Relaxed surfaces of Nd9Pt26B10 (I4/mmm)

Miller indices refer to the conventional cell with roughly a = 4.0 Å, c = 92.0 Å. A slab's termination, or an adsorbate's site, needn't be the most stable one. Unless it was free, the lattice is the bulk crystal's, which may come from another functional.

A (001) slab (20 B, 18 Nd and 52 Pt atoms), relaxed in r2SCAN with the first 70 atoms held:
90
Lattice="5.6647 0 0 0 5.6647 0 0 0 59.2176" pbc="T T F"
Pt 0 0 12.873
Pt 2.832 2.832 12.873
Nd 2.832 0 13.47
Nd 0 2.832 13.47
B 0 0 14.972
B 2.832 2.832 14.972
Pt 1.416 1.416 15.938
Pt 4.249 1.416 15.938
Pt 1.416 4.249 15.938
Pt 4.249 4.249 15.938
Pt 0 0 17.981
Pt 2.832 2.832 17.981
Nd 2.832 0 18.555
Nd 0 2.832 18.555
B 0 0 20.075
B 2.832 2.832 20.075
Pt 1.416 1.416 21.039
Pt 4.249 1.416 21.039
Pt 1.416 4.249 21.039
Pt 4.249 4.249 21.039
Pt 0 0 23.092
Pt 2.832 2.832 23.092
Nd 2.832 0 23.584
Nd 0 2.832 23.584
B 0 0 25.161
B 2.832 2.832 25.161
Pt 1.416 1.416 26.218
Pt 4.249 1.416 26.218
Pt 1.416 4.249 26.218
Pt 4.249 4.249 26.218
B 2.832 0 27.275
B 0 2.832 27.275
Nd 0 0 28.852
Nd 2.832 2.832 28.852
Pt 2.832 0 29.344
Pt 0 2.832 29.344
Pt 1.416 1.416 31.397
Pt 4.249 1.416 31.397
Pt 1.416 4.249 31.397
Pt 4.249 4.249 31.397
B 2.832 0 32.361
B 0 2.832 32.361
Nd 0 0 33.881
Nd 2.832 2.832 33.881
Pt 2.832 0 34.455
Pt 0 2.832 34.455
Pt 1.416 1.416 36.498
Pt 4.249 1.416 36.498
Pt 1.416 4.249 36.498
Pt 4.249 4.249 36.498
B 2.832 0 37.464
B 0 2.832 37.464
Nd 0 0 38.966
Nd 2.832 2.832 38.966
Pt 2.832 0 39.564
Pt 0 2.832 39.564
Pt 1.416 1.416 41.599
Pt 4.249 1.416 41.599
Pt 1.416 4.249 41.599
Pt 4.249 4.249 41.599
B 2.832 0 42.568
B 0 2.832 42.568
Nd 0 0 44.055
Nd 2.832 2.832 44.055
Pt 2.832 0 44.676
Pt 0 2.832 44.676
Pt 1.416 1.416 46.74
Pt 4.249 1.416 46.74
Pt 1.416 4.249 46.74
Pt 4.249 4.249 46.74
Pt 0 0 7.775
Pt 2.832 2.832 7.775
Nd 2.832 0 8.431
Nd 0 2.832 8.432
B 0 0 9.859
B 2.832 2.832 9.859
Pt 1.416 1.416 10.799
Pt 4.249 1.416 10.799
Pt 1.416 4.248 10.799
Pt 4.249 4.248 10.799
B 2.832 0 47.321
B 0 2.832 47.972
Nd 0 0 49.034
Nd 2.832 2.832 49.034
B 0 2.832 49.987
Pt 1.369 1.463 51.204
Pt 4.296 1.463 51.204
Pt 1.369 4.201 51.204
Pt 4.296 4.201 51.204
B 2.832 0 51.26
